Relaxed structures from a DFT study of these cases:
- 3-hexyne adsorbed on amorphous WO3 with 4.1 OH per nm² (a model of tungsten's native oxide)
- the reaction O-H* + hexyne → O-(hexyne·H)* (hexyne = 3-hexyne) on amorphous WO3 with 4.1 OH per nm² (a model of tungsten's native oxide)
- the reaction hexyne → C6H9* + H* (by C-H scission; hexyne = 3-hexyne) on amorphous WO3 with 4.1 OH per nm² (a model of tungsten's native oxide)

They can include metastable forms and reference structures, such as a clean host or a free molecule. Learned potentials proposed many of the starting structures, and made any amorphous part.

A slab (C6H16O75W24), relaxed in r2SCAN+rVV10 with the first 41 atoms held:
121
Lattice="13 0 0 -6.5 11.2583 0 0 0 32.5" pbc="T T F"
O 9.265 6.312 6
O 4.03 7.802 6.834
O 5.082 1.396 6.901
O 6.802 7.093 6.996
W 8.525 6.497 7.505
O 9.619 2.319 7.848
W 5.19 7.299 7.954
O -4.59 11.031 8.09
O 8.461 4.839 8.161
O -3.351 7.589 8.39
W 5.209 1.922 8.495
O -0.436 8.037 8.542
O 4.078 3.421 8.591
O 6.772 2.964 8.651
O 0 2.267 8.779
O 4.562 5.848 8.786
O 1.914 5.646 9.039
W 8.707 3.062 9.056
O 5.324 8.605 9.173
O 6.236 0.538 9.312
O -2.498 9.728 9.434
O 3.776 1.086 9.534
O 7.17 6.813 9.628
W -1.751 8.041 9.59
W 3.144 4.679 9.686
W -3.952 10.958 9.659
O -5.116 9.355 10.006
O -2.032 6.262 10.066
O 8.383 1.628 10.191
O 9.856 3.882 10.182
O 2.038 3.284 10.321
W 0.402 2.379 10.408
O 1.269 0.734 10.642
W 6.707 8.163 10.662
O -0.513 4.042 10.75
W 7.045 0.512 11.014
O 11.819 1.503 11.228
O 2.555 7.682 11.188
O 1.342 10.29 11.179
O 3.686 5.254 11.292
O -0.996 8.367 11.286
O 5.679 9.839 11.299
W -1.929 4.939 11.44
O 5.267 7.31 11.644
O 5.392 0.147 11.759
O -3.49 10.375 11.779
O 9.234 5.715 12.018
O 7.747 7.877 12.197
W 5.129 11.236 12.219
O -0.999 6.106 12.426
W 3.571 7.049 12.383
O 7.248 1.681 12.509
O 3.257 1.668 12.583
O 3.471 10.983 12.717
O 0.58 2.7 12.794
O 10.643 3.723 12.763
W 3.885 0.134 12.945
W -0.698 8.18 13.174
O 1.02 8.811 13.299
W 8.764 6.801 13.354
O -2.704 7.688 13.356
O 2.307 6.091 13.515
O 3.589 8.477 13.567
O -1.385 9.679 13.738
O 6.139 11.177 13.66
O 4.615 5.856 14.086
O 7.251 5.893 14.057
O 5.303 0.944 14.226
W 6.799 1.908 14.324
O 2.575 3.588 14.344
O 7.949 0.068 14.447
O 8.668 2.882 14.384
O 6.1 3.502 14.363
W 2.374 9.806 14.399
W 0.734 3.191 14.463
O -3.725 10.933 14.514
O 11.063 1.819 14.627
O 9.7 5.438 14.604
W 10.204 3.702 14.669
O -0.774 4.208 14.687
H -0.658 6.192 14.708
O -0.471 7.15 14.724
O 8.255 8.199 14.854
W 3.019 5.294 15.097
O 3.969 10.519 15.325
W 6.052 5.511 15.433
O 0.53 1.728 15.451
W 11.798 0.49 15.639
W -4.642 9.81 15.611
O 1.806 9.05 15.831
O 1.318 4.61 15.961
O 4.388 4.666 16.145
O 6.716 10.458 16.112
O 7.073 1.835 16.229
O 2.729 6.737 16.175
H 2.155 7.546 16.174
O 6.032 6.994 16.254
O 10.318 3.553 16.518
H 0.71 5.125 16.544
H -2.169 6.453 16.493
H 7.551 1.102 16.631
O 7.1 4.55 16.627
H 7.189 3.572 16.653
H 10.746 2.855 17.049
O -3.726 9.628 17.029
O 11.413 1.089 17.198
C -1.953 6.717 17.53
H -1.716 7.785 17.524
H 0.939 2.757 17.963
C -0.793 5.972 17.998
H -4.038 7.035 17.997
H 9.533 5.402 18.357
C -3.198 6.457 18.384
C 0.126 5.358 18.493
H 2.154 4.859 18.655
C 0.978 3.074 19.005
C 1.197 4.587 19.111
H -3.027 6.75 19.42
H 1.794 2.538 19.493
H 0.041 2.783 19.48
H 1.271 4.879 20.163

A slab (C6H16O75W24), relaxed in r2SCAN+rVV10 with the first 41 atoms held:
121
Lattice="13 0 0 -6.5 11.2583 0 0 0 32.5" pbc="T T F"
O 9.265 6.312 6
O 4.03 7.802 6.834
O 5.082 1.396 6.901
O 6.802 7.093 6.996
W 8.525 6.497 7.505
O 9.619 2.319 7.848
W 5.19 7.299 7.954
O -4.59 11.031 8.09
O 8.461 4.839 8.161
O -3.351 7.589 8.39
W 5.209 1.922 8.495
O -0.436 8.037 8.542
O 4.078 3.421 8.591
O 6.772 2.964 8.651
O 0 2.267 8.779
O 4.562 5.848 8.786
O 1.914 5.646 9.039
W 8.707 3.062 9.056
O 5.324 8.605 9.173
O 6.236 0.538 9.312
O -2.498 9.728 9.434
O 3.776 1.086 9.534
O 7.17 6.813 9.628
W -1.751 8.041 9.59
W 3.144 4.679 9.686
W -3.952 10.958 9.659
O -5.116 9.355 10.006
O -2.032 6.262 10.066
O 8.383 1.628 10.191
O 9.856 3.882 10.182
O 2.038 3.284 10.321
W 0.402 2.379 10.408
O 1.269 0.734 10.642
W 6.707 8.163 10.662
O -0.513 4.042 10.75
W 7.045 0.512 11.014
O 11.819 1.503 11.228
O 2.555 7.682 11.188
O 1.342 10.29 11.179
O 3.686 5.254 11.292
O -0.996 8.367 11.286
W -1.941 4.969 11.402
O 5.724 9.833 11.412
O 5.257 7.299 11.653
O 5.383 0.204 11.785
O -3.496 10.41 11.802
O 9.284 5.637 12.072
W 11.614 0 12.235
O 7.736 7.794 12.192
W 3.58 7.013 12.348
O 7.243 1.692 12.528
O -1.019 6.081 12.461
O 3.239 1.688 12.729
O 3.462 10.973 12.694
O 10.653 3.635 12.797
W 3.885 0.134 12.982
O 0.536 2.897 13.055
W -0.844 8.117 13.195
W 8.704 6.725 13.383
O -2.729 7.657 13.399
O 0.956 8.632 13.396
O 2.384 5.97 13.495
O 3.566 8.416 13.587
O -1.403 9.692 13.694
O 12.584 0.024 13.757
O 7.246 5.803 14.096
O 4.651 5.82 14.158
O 5.332 0.894 14.314
W 6.818 1.87 14.344
O 6.075 3.448 14.42
W 2.26 9.653 14.375
O 1.424 11.214 14.392
O 8.618 2.831 14.457
W 10.199 3.66 14.529
O -3.725 10.875 14.553
W 0.679 3.246 14.735
O 10.883 1.711 14.796
O 9.736 5.395 14.755
O 8.212 8.159 14.847
O 2.55 3.488 14.907
O -0.623 7.117 14.864
O -1.001 3.986 15.125
W 3.059 5.326 15.142
H -1.439 6.635 15.079
H 0.429 5.876 15.349
O 3.97 10.39 15.332
O 1.051 5.121 15.542
W 6.072 5.429 15.528
W 11.752 0.349 15.573
O 0.41 1.728 15.631
W -4.642 9.741 15.638
O 1.799 9.003 15.907
O 6.709 10.393 16.133
O 4.417 4.683 16.248
O 2.875 6.762 16.248
H 2.314 7.595 16.216
O 7.204 1.724 16.277
O 6.137 6.915 16.343
H 6.868 0.94 16.724
H 7.128 3.445 16.705
O 7.112 4.427 16.707
H 9.382 2.376 16.804
O 9.902 3.198 16.772
O -3.722 9.533 17.056
O 11.385 0.965 17.315
H -1.742 5.27 17.455
C 10.921 3.228 17.743
C 11.625 2.117 18.016
C -1.922 4.595 18.302
H 8.958 5.044 18.441
H 0.606 1.673 18.56
H -1.028 4.639 18.922
C -0.327 1.951 19.065
C 9.846 5.075 19.072
H -3.012 6.103 19.405
H -0.152 2.902 19.565
H 5.649 11.169 19.594
H 9.669 4.45 19.95
C 12.307 0.871 20.084
H 11.394 1.136 20.62
H 0.11 0.751 20.812

A slab (C6H16O75W24), relaxed in r2SCAN+rVV10 with the first 41 atoms held:
121
Lattice="13 0 0 -6.5 11.2583 0 0 0 32.5" pbc="T T F"
O 9.265 6.312 6
O 4.03 7.802 6.834
O 5.082 1.396 6.901
O 6.802 7.093 6.996
W 8.525 6.497 7.505
O 9.619 2.319 7.848
W 5.19 7.299 7.954
O -4.59 11.031 8.09
O 8.461 4.839 8.161
O -3.351 7.589 8.39
W 5.209 1.922 8.495
O -0.436 8.037 8.542
O 4.078 3.421 8.591
O 6.772 2.964 8.651
O 0 2.267 8.779
O 4.562 5.848 8.786
O 1.914 5.646 9.039
W 8.707 3.062 9.056
O 5.324 8.605 9.173
O 6.236 0.538 9.312
O -2.498 9.728 9.434
O 3.776 1.086 9.534
O 7.17 6.813 9.628
W -1.751 8.041 9.59
W 3.144 4.679 9.686
W -3.952 10.958 9.659
O -5.116 9.355 10.006
O -2.032 6.262 10.066
O 8.383 1.628 10.191
O 9.856 3.882 10.182
O 2.038 3.284 10.321
W 0.402 2.379 10.408
O 1.269 0.734 10.642
W 6.707 8.163 10.662
O -0.513 4.042 10.75
W 7.045 0.512 11.014
O 11.819 1.503 11.228
O 2.555 7.682 11.188
O 1.342 10.29 11.179
O 3.686 5.254 11.292
O -0.996 8.367 11.286
W -1.935 4.971 11.403
O 5.709 9.841 11.412
O 5.256 7.298 11.657
O 5.369 0.183 11.758
O -3.503 10.392 11.782
O 9.279 5.643 12.069
W 11.589 0 12.238
O 7.738 7.783 12.184
W 3.583 7.024 12.352
O 7.234 1.66 12.535
O -1.022 6.065 12.49
O 3.209 1.697 12.654
O 3.433 10.971 12.712
O 10.638 3.626 12.754
W 3.862 0.155 12.948
O 0.56 2.873 13.005
W -0.915 8.126 13.204
O 0.959 8.802 13.284
W 8.682 6.684 13.401
O -2.714 7.621 13.435
O 2.392 5.993 13.517
O 3.578 8.442 13.575
O -1.434 9.701 13.716
O 12.538 0.021 13.763
O 7.199 5.796 14.086
O 5.274 0.898 14.247
O 4.654 5.817 14.185
W 2.223 9.676 14.289
W 6.789 1.834 14.356
O 8.6 2.804 14.391
O 7.936 0.016 14.47
O 6.064 3.425 14.473
W 10.18 3.619 14.493
O -3.772 10.89 14.507
W 0.68 3.236 14.689
O 9.671 5.346 14.723
O 10.866 1.719 14.789
O 8.193 8.159 14.821
O 2.564 3.488 14.88
O -0.402 7.27 14.878
O -0.999 3.967 15.047
W 3.065 5.313 15.149
H 0.386 5.815 15.33
H 0.184 7.855 15.397
O 3.956 10.41 15.386
O 1.042 5.092 15.521
W 6.082 5.38 15.549
W 11.729 0.367 15.604
O 0.419 1.73 15.599
W -4.664 9.75 15.606
O 1.756 8.921 15.795
O 6.696 10.409 16.136
H 2.367 7.591 16.183
O 7.043 1.717 16.278
O 4.431 4.666 16.27
O 2.868 6.724 16.292
O 6.2 6.846 16.393
H 7.623 1.029 16.618
O 9.837 3.347 16.748
H 7.124 3.375 16.656
O 7.218 4.361 16.693
H -2.05 5.947 16.87
H 9.06 3.91 16.967
O -3.718 9.548 17.004
O 11.37 1.095 17.288
H -0.518 5.592 17.671
C 10.764 3.337 17.8
C -1.58 5.781 17.84
C 11.531 2.25 18.002
H -1.682 6.697 18.423
H 0.519 1.801 18.491
C -2.22 4.605 18.585
H 9.738 4.854 18.827
C -0.38 2.134 19.021
H -0.152 3.116 19.435
H -1.726 4.44 19.542
H 12.06 0.156 19.714
C 12.283 1.139 20.131
H 11.415 1.472 20.702
H 0.124 1.031 20.815

A slab (C6H16O75W24), relaxed in r2SCAN+rVV10 with the first 41 atoms held:
121
Lattice="13 0 0 -6.5 11.2583 0 0 0 32.5" pbc="T T F"
O 9.265 6.312 6
O 4.03 7.802 6.834
O 5.082 1.396 6.901
O 6.802 7.093 6.996
W 8.525 6.497 7.505
O 9.619 2.319 7.848
W 5.19 7.299 7.954
O -4.59 11.031 8.09
O 8.461 4.839 8.161
O -3.351 7.589 8.39
W 5.209 1.922 8.495
O -0.436 8.037 8.542
O 4.078 3.421 8.591
O 6.772 2.964 8.651
O 0 2.267 8.779
O 4.562 5.848 8.786
O 1.914 5.646 9.039
W 8.707 3.062 9.056
O 5.324 8.605 9.173
O 6.236 0.538 9.312
O -2.498 9.728 9.434
O 3.776 1.086 9.534
O 7.17 6.813 9.628
W -1.751 8.041 9.59
W 3.144 4.679 9.686
W -3.952 10.958 9.659
O -5.116 9.355 10.006
O -2.032 6.262 10.066
O 8.383 1.628 10.191
O 9.856 3.882 10.182
O 2.038 3.284 10.321
W 0.402 2.379 10.408
O 1.269 0.734 10.642
W 6.707 8.163 10.662
O -0.513 4.042 10.75
W 7.045 0.512 11.014
O 11.819 1.503 11.228
O 2.555 7.682 11.188
O 1.342 10.29 11.179
O 3.686 5.254 11.292
O -0.996 8.367 11.286
O 5.674 9.834 11.304
W -1.928 4.944 11.44
O 5.255 7.307 11.64
O 5.39 0.154 11.757
O -3.491 10.374 11.771
O 9.23 5.714 11.982
O 7.731 7.862 12.195
W 5.118 11.235 12.214
O -0.994 6.106 12.427
W 3.571 7.047 12.381
O 7.253 1.671 12.522
O 3.245 1.671 12.574
O 3.458 10.989 12.715
O 0.56 2.705 12.824
O 10.643 3.744 12.779
W 3.877 0.138 12.935
W -0.707 8.186 13.174
W 8.78 6.777 13.347
O -2.713 7.706 13.31
O 1.013 8.799 13.303
O 2.304 6.079 13.52
O 3.582 8.473 13.569
O -1.386 9.688 13.736
O 6.122 11.201 13.656
O 7.237 5.889 14.037
O 4.608 5.855 14.082
O 5.28 0.942 14.229
W 6.781 1.892 14.331
O 8.659 2.868 14.437
O 6.096 3.492 14.356
O 2.561 3.575 14.378
W 2.373 9.803 14.403
O 7.934 0.056 14.458
W 0.721 3.183 14.494
O 9.695 5.453 14.549
O -3.739 10.931 14.495
O 11.038 1.834 14.691
W 10.196 3.685 14.681
O -0.785 4.204 14.738
H -0.715 6.199 14.699
O -0.522 7.155 14.736
O -4.718 8.177 14.859
W 3.019 5.294 15.098
O 3.958 10.51 15.317
W 6.056 5.511 15.42
O 0.513 1.721 15.486
W -4.635 9.796 15.596
W 11.793 0.473 15.665
O 1.804 9.032 15.83
O 1.32 4.607 15.996
O 4.393 4.665 16.136
H 2.19 7.574 16.141
O 6.715 10.42 16.08
O 7.045 1.823 16.238
O 2.729 6.734 16.178
O 6.04 6.993 16.246
O 10.251 3.681 16.528
H 0.697 5.149 16.513
H 7.581 1.13 16.637
H 7.178 3.565 16.639
O 7.1 4.544 16.615
H -2.2 6.916 16.619
O -3.717 9.648 17.019
H -2.106 4.109 17.143
O 11.444 0.955 17.256
C -2.112 6.8 17.704
H 0.322 2.865 17.945
H 9.029 5.688 17.912
C -1.21 5.696 18.008
H -4.134 7.436 18.114
H -1.673 7.733 18.068
C -0.554 4.728 18.332
C -3.497 6.578 18.324
C 0.191 3.559 18.782
H 1.196 3.872 19.08
H -3.42 6.461 19.406
H 11.507 2.486 19.623
C -0.511 2.837 19.936
H 0.077 1.971 20.242
H -0.631 3.5 20.792

A slab (C6H16O75W24), relaxed in r2SCAN+rVV10 with the first 41 atoms held:
121
Lattice="13 0 0 -6.5 11.2583 0 0 0 32.5" pbc="T T F"
O 9.265 6.312 6
O 4.03 7.802 6.834
O 5.082 1.396 6.901
O 6.802 7.093 6.996
W 8.525 6.497 7.505
O 9.619 2.319 7.848
W 5.19 7.299 7.954
O -4.59 11.031 8.09
O 8.461 4.839 8.161
O -3.351 7.589 8.39
W 5.209 1.922 8.495
O -0.436 8.037 8.542
O 4.078 3.421 8.591
O 6.772 2.964 8.651
O 0 2.267 8.779
O 4.562 5.848 8.786
O 1.914 5.646 9.039
W 8.707 3.062 9.056
O 5.324 8.605 9.173
O 6.236 0.538 9.312
O -2.498 9.728 9.434
O 3.776 1.086 9.534
O 7.17 6.813 9.628
W -1.751 8.041 9.59
W 3.144 4.679 9.686
W -3.952 10.958 9.659
O -5.116 9.355 10.006
O -2.032 6.262 10.066
O 8.383 1.628 10.191
O 9.856 3.882 10.182
O 2.038 3.284 10.321
W 0.402 2.379 10.408
O 1.269 0.734 10.642
W 6.707 8.163 10.662
O -0.513 4.042 10.75
W 7.045 0.512 11.014
O 11.819 1.503 11.228
O 2.555 7.682 11.188
O 1.342 10.29 11.179
O 3.686 5.254 11.292
O -0.996 8.367 11.286
O 5.673 9.833 11.305
W -1.928 4.945 11.441
O 5.256 7.306 11.638
O 5.39 0.157 11.76
O -3.489 10.371 11.775
O 9.232 5.716 11.977
O 7.732 7.862 12.191
W 5.115 11.235 12.212
O -0.993 6.107 12.426
W 3.573 7.046 12.38
O 7.26 1.668 12.525
O 3.24 1.662 12.589
O 3.455 10.993 12.715
O 0.556 2.699 12.825
O 10.643 3.748 12.784
W 3.879 0.131 12.944
W -0.704 8.185 13.173
W 8.783 6.777 13.344
O -2.712 7.71 13.307
O 1.017 8.799 13.302
O 2.3 6.087 13.524
O 3.59 8.476 13.564
O -1.379 9.687 13.74
O 6.118 11.208 13.654
O 7.237 5.887 14.027
O 4.605 5.85 14.073
O 5.285 0.942 14.233
W 6.786 1.893 14.334
O 8.664 2.875 14.448
O 6.1 3.493 14.355
O 2.558 3.577 14.362
W 2.381 9.806 14.395
O 7.936 0.055 14.462
W 0.723 3.18 14.493
O 9.698 5.461 14.544
O -3.727 10.916 14.512
O 11.042 1.846 14.705
W 10.201 3.693 14.687
O -0.775 4.212 14.736
H -0.705 6.194 14.696
O -0.518 7.152 14.733
O 8.271 8.173 14.846
W 3.018 5.292 15.095
O 3.961 10.517 15.311
W 6.056 5.515 15.412
O 0.517 1.718 15.489
W -4.64 9.782 15.601
W 11.796 0.477 15.67
O 1.827 9.026 15.825
O 1.332 4.589 16.004
O 4.395 4.66 16.128
H 2.214 7.579 16.134
O 6.712 10.419 16.078
O 7.048 1.825 16.241
O 2.73 6.724 16.186
O 6.026 7.002 16.226
O 10.262 3.719 16.533
H 0.717 5.121 16.542
H 7.59 1.136 16.639
H 7.19 3.585 16.644
O 7.104 4.563 16.613
H -2.138 6.943 16.718
O -3.74 9.607 17.033
H -2.102 4.154 17.148
O 11.444 0.948 17.263
H -0.004 8.134 17.273
C -1.765 6.959 17.748
H -1.414 9.085 17.75
H 0.291 2.798 17.93
C -1.08 5.708 18.044
C -0.854 8.174 17.951
C -0.509 4.685 18.359
H -2.648 7.036 18.39
H 2.219 4.284 18.6
C 0.204 3.485 18.777
H -0.481 8.208 18.975
C 1.592 3.795 19.346
H -0.403 2.96 19.521
H 2.082 2.871 19.651
H 1.518 4.452 20.212

A slab (C6H16O75W24), relaxed in r2SCAN+rVV10 with the first 41 atoms held:
121
Lattice="13 0 0 -6.5 11.2583 0 0 0 32.5" pbc="T T F"
O 9.265 6.312 6
O 4.03 7.802 6.834
O 5.082 1.396 6.901
O 6.802 7.093 6.996
W 8.525 6.497 7.505
O 9.619 2.319 7.848
W 5.19 7.299 7.954
O -4.59 11.031 8.09
O 8.461 4.839 8.161
O -3.351 7.589 8.39
W 5.209 1.922 8.495
O -0.436 8.037 8.542
O 4.078 3.421 8.591
O 6.772 2.964 8.651
O 0 2.267 8.779
O 4.562 5.848 8.786
O 1.914 5.646 9.039
W 8.707 3.062 9.056
O 5.324 8.605 9.173
O 6.236 0.538 9.312
O -2.498 9.728 9.434
O 3.776 1.086 9.534
O 7.17 6.813 9.628
W -1.751 8.041 9.59
W 3.144 4.679 9.686
W -3.952 10.958 9.659
O -5.116 9.355 10.006
O -2.032 6.262 10.066
O 8.383 1.628 10.191
O 9.856 3.882 10.182
O 2.038 3.284 10.321
W 0.402 2.379 10.408
O 1.269 0.734 10.642
W 6.707 8.163 10.662
O -0.513 4.042 10.75
W 7.045 0.512 11.014
O 11.819 1.503 11.228
O 2.555 7.682 11.188
O 1.342 10.29 11.179
O 3.686 5.254 11.292
O -0.996 8.367 11.286
W -1.931 4.973 11.416
O 5.73 9.832 11.429
O 5.268 7.289 11.634
O 5.369 0.204 11.751
O -3.502 10.396 11.784
O 9.273 5.645 12.048
W 11.605 0.006 12.248
O 7.742 7.816 12.194
W 3.585 7.027 12.352
O 7.269 1.637 12.546
O -1 6.093 12.452
O 3.22 1.681 12.69
O 3.443 11.019 12.709
O 10.676 3.646 12.818
W 3.882 0.136 12.955
O 0.565 2.877 13.099
W -0.725 8.151 13.179
O 0.978 8.649 13.345
W 8.744 6.755 13.362
O -2.73 7.658 13.387
O 2.431 5.982 13.529
O 3.585 8.437 13.562
O -1.4 9.683 13.665
O 12.511 0.139 13.772
O 7.272 5.792 14.083
O 4.699 5.826 14.175
O 5.302 0.888 14.268
W 6.816 1.821 14.361
O 8.639 2.843 14.389
O 6.103 3.417 14.445
W 2.432 9.748 14.474
O -3.714 10.871 14.53
O 1.415 11.224 14.492
W 10.195 3.682 14.559
O 9.721 5.433 14.691
W 0.697 3.269 14.773
O -0.614 7.149 14.84
O 2.581 3.488 14.943
O 8.235 8.141 14.864
H -1.425 6.646 15.023
O 10.845 1.814 15.087
O -0.968 4.046 15.071
W 3.119 5.312 15.166
H 0.48 5.896 15.365
O 3.925 10.433 15.376
W 6.131 5.407 15.511
O 1.099 5.145 15.555
W -4.604 9.737 15.629
W 11.799 0.426 15.718
O 0.39 1.803 15.754
O 1.82 8.832 15.809
O 6.75 10.391 16.088
O 4.496 4.647 16.245
H 2.39 7.543 16.213
O 7.121 1.77 16.273
O 2.962 6.71 16.325
O 6.213 6.873 16.363
H 7.124 3.39 16.641
H 7.723 1.123 16.675
O 7.224 4.379 16.683
O 9.845 3.776 16.765
H -0.077 10.367 16.793
H 8.932 4.125 16.922
O -3.688 9.546 17.053
H 9.933 2.93 17.224
O 11.385 0.625 17.544
H 4.648 9.13 17.642
C 0.147 10.393 17.865
H 0.415 8.248 18.023
C 1.547 10.75 18.043
C 2.727 10.984 18.181
H -1.241 8.809 18.314
H -0.49 11.171 18.295
C -0.187 9.031 18.483
C 4.153 11.062 18.489
C 4.778 9.675 18.577
H 5.842 9.763 18.796
H 10.782 0.322 19.446
H 4.293 9.11 19.373
H 0.004 9.032 19.557

A slab (C6H16O75W24), relaxed in r2SCAN+rVV10 with the first 41 atoms held:
121
Lattice="13 0 0 -6.5 11.2583 0 0 0 32.5" pbc="T T F"
O 9.265 6.312 6
O 4.03 7.802 6.834
O 5.082 1.396 6.901
O 6.802 7.093 6.996
W 8.525 6.497 7.505
O 9.619 2.319 7.848
W 5.19 7.299 7.954
O -4.59 11.031 8.09
O 8.461 4.839 8.161
O -3.351 7.589 8.39
W 5.209 1.922 8.495
O -0.436 8.037 8.542
O 4.078 3.421 8.591
O 6.772 2.964 8.651
O 0 2.267 8.779
O 4.562 5.848 8.786
O 1.914 5.646 9.039
W 8.707 3.062 9.056
O 5.324 8.605 9.173
O 6.236 0.538 9.312
O -2.498 9.728 9.434
O 3.776 1.086 9.534
O 7.17 6.813 9.628
W -1.751 8.041 9.59
W 3.144 4.679 9.686
W -3.952 10.958 9.659
O -5.116 9.355 10.006
O -2.032 6.262 10.066
O 8.383 1.628 10.191
O 9.856 3.882 10.182
O 2.038 3.284 10.321
W 0.402 2.379 10.408
O 1.269 0.734 10.642
W 6.707 8.163 10.662
O -0.513 4.042 10.75
W 7.045 0.512 11.014
O 11.819 1.503 11.228
O 2.555 7.682 11.188
O 1.342 10.29 11.179
O 3.686 5.254 11.292
O -0.996 8.367 11.286
O 5.706 9.84 11.328
W -1.928 4.94 11.451
O 5.272 7.295 11.633
O 5.376 0.182 11.755
O -3.503 10.405 11.802
O 9.246 5.727 12.006
O 7.738 7.887 12.204
W 5.133 11.237 12.235
W 3.581 7.039 12.365
O 7.233 1.692 12.499
O -0.987 6.107 12.452
O 3.226 1.69 12.675
O 3.474 10.949 12.686
O 10.624 3.743 12.764
O 0.628 2.819 12.858
W 3.881 0.151 12.975
W -0.693 8.137 13.173
W 8.74 6.792 13.349
O 1.039 8.697 13.279
O -2.718 7.694 13.379
O 2.351 6.01 13.467
O 3.592 8.439 13.577
O -1.339 9.671 13.648
O 6.093 11.196 13.715
O 7.215 5.863 14.004
O 4.627 5.834 14.086
O 5.324 0.91 14.238
W 6.802 1.908 14.317
O 8.602 2.91 14.312
O 7.932 0.013 14.394
O 6.046 3.475 14.398
W 2.36 9.759 14.395
W 0.696 3.246 14.54
O 10.901 1.778 14.617
O 9.644 5.453 14.62
O -3.598 10.882 14.611
O 2.577 3.503 14.739
W 10.138 3.72 14.686
O -0.928 4.066 14.771
O -0.525 7.23 14.854
O 8.251 8.092 14.895
W 3.058 5.312 15.098
O 3.924 10.464 15.314
W 6.078 5.49 15.443
H 0.418 5.774 15.41
O 0.387 1.781 15.502
O 1.072 5.046 15.536
H -1.125 7.604 15.533
W 11.708 0.507 15.622
W -3.836 9.407 15.692
O 1.756 9.006 15.82
O 7.141 1.8 16.212
O 4.426 4.705 16.185
O 2.845 6.756 16.205
H 2.243 7.547 16.167
O -2.334 8.77 16.185
O 6.637 10.501 16.245
O 6.071 6.976 16.261
O 10.124 3.502 16.535
H 7.672 1.077 16.562
H 7.304 3.575 16.62
O 7.178 4.547 16.605
H 10.511 2.748 17.025
O 11.237 1.088 17.172
C 7.041 10.055 17.436
C -4.662 9.619 17.521
H -3.661 7.018 17.843
H 5.055 10.04 18.177
H 7.734 7.129 18.553
C 6.07 10.015 18.574
C -4.225 7.427 18.684
C -4.09 8.953 18.749
H -3.037 9.223 18.85
H -0.341 0.868 19.088
H 6.193 9.056 19.083
H -3.843 6.968 19.597
H -4.595 9.326 19.643
C 6.283 11.161 19.573
H -5.719 11.124 20.011
H 5.553 11.086 20.379

A slab (C6H16O75W24), relaxed in r2SCAN+rVV10 with the first 41 atoms held:
121
Lattice="13 0 0 -6.5 11.2583 0 0 0 32.5" pbc="T T F"
O 9.265 6.312 6
O 4.03 7.802 6.834
O 5.082 1.396 6.901
O 6.802 7.093 6.996
W 8.525 6.497 7.505
O 9.619 2.319 7.848
W 5.19 7.299 7.954
O -4.59 11.031 8.09
O 8.461 4.839 8.161
O -3.351 7.589 8.39
W 5.209 1.922 8.495
O -0.436 8.037 8.542
O 4.078 3.421 8.591
O 6.772 2.964 8.651
O 0 2.267 8.779
O 4.562 5.848 8.786
O 1.914 5.646 9.039
W 8.707 3.062 9.056
O 5.324 8.605 9.173
O 6.236 0.538 9.312
O -2.498 9.728 9.434
O 3.776 1.086 9.534
O 7.17 6.813 9.628
W -1.751 8.041 9.59
W 3.144 4.679 9.686
W -3.952 10.958 9.659
O -5.116 9.355 10.006
O -2.032 6.262 10.066
O 8.383 1.628 10.191
O 9.856 3.882 10.182
O 2.038 3.284 10.321
W 0.402 2.379 10.408
O 1.269 0.734 10.642
W 6.707 8.163 10.662
O -0.513 4.042 10.75
W 7.045 0.512 11.014
O 11.819 1.503 11.228
O 2.555 7.682 11.188
O 1.342 10.29 11.179
O 3.686 5.254 11.292
O -0.996 8.367 11.286
O 5.707 9.84 11.329
W -1.928 4.94 11.451
O 5.272 7.295 11.633
O 5.376 0.182 11.755
O -3.503 10.405 11.802
O 9.245 5.727 12.005
O 7.737 7.887 12.204
W 5.133 11.237 12.235
W 3.581 7.039 12.365
O 7.232 1.693 12.499
O -0.987 6.107 12.452
O 3.225 1.689 12.676
O 3.473 10.95 12.686
O 10.624 3.744 12.764
O 0.627 2.821 12.86
W 3.881 0.151 12.975
W -0.694 8.137 13.173
W 8.74 6.791 13.349
O 1.038 8.697 13.279
O -2.719 7.694 13.38
O 2.351 6.01 13.467
O 3.592 8.439 13.577
O -1.34 9.671 13.648
O 6.093 11.197 13.716
O 7.214 5.864 14.004
O 4.627 5.834 14.087
O 5.324 0.909 14.238
W 6.802 1.908 14.317
O 8.602 2.91 14.311
O 7.931 0.013 14.393
O 6.045 3.474 14.399
W 2.359 9.759 14.395
W 0.694 3.248 14.542
O 10.9 1.779 14.616
O 9.643 5.453 14.62
O -3.597 10.879 14.611
O 2.576 3.503 14.742
W 10.137 3.72 14.686
O -0.93 4.068 14.773
O -0.525 7.229 14.854
O 8.249 8.092 14.895
W 3.058 5.314 15.099
O 3.925 10.465 15.314
W 6.078 5.49 15.445
H 0.417 5.777 15.408
O 0.385 1.784 15.504
O 1.071 5.049 15.535
H -1.127 7.602 15.532
W 11.705 0.508 15.623
W -3.836 9.405 15.692
O 1.757 9.006 15.821
O 7.142 1.8 16.212
O 4.426 4.707 16.188
O 2.845 6.757 16.205
H 2.244 7.549 16.166
O -2.335 8.765 16.186
O 6.634 10.506 16.25
O 6.072 6.977 16.262
O 10.121 3.501 16.535
H 7.674 1.077 16.56
H 7.305 3.574 16.619
O 7.178 4.547 16.605
H 10.507 2.747 17.025
O 11.231 1.09 17.172
C 7.044 10.065 17.44
C -4.662 9.622 17.521
H -3.676 7.017 17.852
H 5.064 10.071 18.198
H 7.725 7.14 18.571
C 6.082 10.043 18.586
C -4.231 7.435 18.694
C -4.088 8.96 18.749
H -3.032 9.224 18.843
H -0.305 0.903 19.069
H 6.203 9.091 19.107
H -3.846 6.979 19.608
H -4.586 9.341 19.644
C 6.311 11.201 19.568
H -5.691 11.159 20.003
H 5.583 11.147 20.378
